Relaxed surfaces of CaZn2As2 (P-3m1)

Miller indices refer to the conventional cell with roughly a = 4.2 Å, c = 7.0 Å. A slab's termination, or an adsorbate's site, needn't be the most stable one. Unless it was free, the lattice is the bulk crystal's, which may come from another functional.

A (0001) slab (4 As, 2 Ca and 4 Zn atoms), relaxed in r2SCAN:
10
Lattice="4.1459 0 0 -2.073 3.5905 0 0 0 27.1681" pbc="T T F"
Zn 2.073 1.197 7.776
As 0 2.394 8.135
Ca 0 0 10.09
As 2.073 1.197 11.902
Zn 0 2.394 12.666
Zn 2.073 1.197 14.503
As 0 2.394 15.266
Ca 0 0 17.078
As 2.073 1.197 19.033
Zn 0 2.394 19.392

A (10-11) slab (10 As, 5 Ca and 10 Zn atoms), relaxed in r2SCAN:
25
Lattice="4.1459 0 0 2.073 7.8573 0 0 0 29.6955" pbc="T T F"
As 4.146 0.48 8.137
Zn 2.073 1.749 8.053
Ca 4.146 6.24 8.505
As 2.073 4.102 8.591
Zn 4.146 3.003 9.497
Zn 4.146 0.129 10.645
As 4.146 6.75 11.409
Ca 2.073 4.58 11.648
As 4.146 2.408 11.909
Zn 2.073 1.183 12.609
Zn 4.146 6.326 13.891
As 2.073 5.101 14.606
Ca 4.146 2.935 14.848
As 2.073 0.77 15.089
Zn 2.073 7.402 15.804
Zn 2.073 4.688 17.086
As 4.146 3.463 17.786
Ca 2.073 1.291 18.047
As 2.073 6.978 18.287
Zn 4.146 5.741 19.051
Zn 4.146 2.867 20.199
As 2.073 1.768 21.105
Ca 2.073 7.488 21.19
Zn 2.073 4.122 21.642
As 4.146 5.39 21.559

A (10-12) slab (12 As, 6 Ca and 12 Zn atoms), relaxed in r2SCAN:
30
Lattice="4.1459 0 0 0 10.0206 0 0 0 28.4722" pbc="T T F"
As 2.073 2.752 7.442
Ca 0 4.791 7.945
Zn 0 1.661 7.971
As 2.073 6.959 8.316
Zn 0 8.163 8.581
As 0 0.151 9.974
Ca 2.073 2.355 10.447
Zn 2.073 8.811 10.371
Zn 2.073 5.837 10.594
As 0 4.463 10.944
As 2.073 7.612 12.539
Zn 0 6.219 12.819
Ca 0 9.751 12.992
Zn 0 3.258 13.154
As 2.073 1.861 13.424
As 0 5.044 15.049
Zn 2.073 3.646 15.319
Ca 2.073 7.175 15.48
Zn 2.073 0.686 15.654
As 0 9.313 15.934
As 2.073 2.442 17.528
Zn 0 1.068 17.878
Ca 0 4.55 18.025
Zn 0 8.114 18.101
As 2.073 6.754 18.498
Zn 2.073 8.763 19.891
As 0 9.966 20.156
Ca 2.073 2.114 20.527
Zn 2.073 5.244 20.501
As 0 4.153 21.03

A (20-21) slab (24 As, 12 Ca and 24 Zn atoms), relaxed in r2SCAN:
60
Lattice="8.2918 0 0 2.073 14.4318 0 0 0 25.4527" pbc="T T F"
Ca 2.077 14.115 7.687
Zn 4.135 9.951 8.122
Zn 8.301 9.954 8.115
As 4.151 12.351 8.145
As 8.288 12.355 8.131
As 2.071 8.7 8.462
As 6.219 8.739 8.455
Zn 6.225 11.624 9.222
Ca 4.158 6.796 9.282
Ca 8.278 6.815 9.297
Zn 2.068 11.415 9.26
Zn 2.1 2.356 9.839
As 6.215 4.742 9.847
As 2.076 4.752 9.842
Zn 6.19 2.346 9.851
As 4.14 1.127 10.199
As 8.295 1.149 10.176
Zn 4.142 3.84 10.992
Zn 8.295 3.937 10.97
Zn 2.082 8.967 10.987
Zn 6.207 8.988 10.962
Ca 4.159 13.495 10.969
Ca 8.279 13.493 10.963
As 6.214 11.454 11.732
As 2.078 11.449 11.766
As 4.151 7.926 11.982
As 8.286 7.96 12.014
Zn 4.147 1.337 12.709
Ca 2.087 5.88 12.724
Ca 6.205 5.872 12.728
Zn 4.145 10.415 12.744
Zn 8.291 10.443 12.69
Zn 8.292 1.309 12.763
As 8.298 3.792 13.438
As 4.141 3.826 13.471
As 2.078 0.298 13.72
As 6.214 0.303 13.686
Zn 2.085 2.764 14.491
Zn 6.21 2.785 14.466
Zn 8.289 7.815 14.483
Zn 4.15 7.912 14.461
Ca 2.086 12.691 14.49
Ca 6.206 12.689 14.483
As 4.152 10.625 15.254
As 8.289 10.603 15.277
As 2.077 7.01 15.606
As 6.216 7 15.611
Zn 2.102 9.406 15.602
Zn 6.192 9.396 15.614
Zn 2.067 0.128 16.231
Zn 6.224 0.337 16.192
Ca 8.306 4.937 16.155
Ca 4.134 4.956 16.17
As 2.073 3.013 16.997
As 6.221 3.052 16.99
Zn 4.157 1.801 17.33
Zn 8.282 1.798 17.338
As 2.076 13.829 17.322
As 6.214 13.833 17.307
Ca 8.287 12.069 17.766
